Relaxed structures: Cu(001) on PbWO4(101) (scheelite structure)

The metal film is strained to fit the substrate, and the learned potential PET-MAD placed it. DFT then relaxed the substrate's upper half and the film's two nearest planes, with the rest of the film rigid.

The substrate's slab alone (16 O, 4 Pb and 4 W atoms), relaxed in r2SCAN+rVV10:
24
Lattice="2.0925 5.0349 0 -7.1036 0 0 0 0 27.3576" pbc="T T F"
O 0.214 3.898 5.5
Pb -4.394 4.64 5.634
O -2.516 3.131 6.036
O -4.438 0.892 6.412
W -0.858 3.158 6.676
O -0.282 1.444 6.915
O -4.953 3.486 7.589
W -4.372 1.792 7.921
O -0.746 4.036 8.241
O -2.745 1.899 8.644
O -5.393 0.873 9.067
Pb -0.826 0.343 9.182
Pb -2.202 3.912 10.389
O -4.782 3.238 10.479
O -0.352 2.3 10.932
O -2.322 0.164 11.332
W -5.814 2.382 11.645
O -5.24 0.689 11.99
O -2.772 2.765 12.655
W -2.192 1.058 12.89
O -5.71 3.324 13.133
O -0.526 1.087 13.52
Pb -3.713 4.576 13.933
O -3.253 0.318 14.068

The strained film alone (24 Cu atoms), relaxed in r2SCAN+rVV10:
24
Lattice="2.0925 5.0349 0 -7.1036 0 0 0 0 27.3576" pbc="T T F"
Cu -5.856 1.243 16.102
Cu -3.488 1.243 16.102
Cu -1.12 1.243 16.102
Cu -3.625 3.761 16.102
Cu -1.257 3.761 16.102
Cu 1.11 3.761 16.102
Cu -4.742 2.502 17.914
Cu -2.374 2.502 17.914
Cu -0.006 2.502 17.914
Cu -4.88 5.02 17.914
Cu -2.512 5.02 17.914
Cu -0.144 5.02 17.914
Cu -5.858 1.245 19.786
Cu -3.49 1.245 19.786
Cu -1.123 1.245 19.786
Cu -3.628 3.762 19.786
Cu -1.26 3.762 19.786
Cu 1.108 3.762 19.786
Cu -4.743 2.503 21.566
Cu -2.375 2.503 21.566
Cu -0.007 2.503 21.566
Cu -4.881 5.021 21.566
Cu -2.513 5.021 21.566
Cu -0.145 5.021 21.566
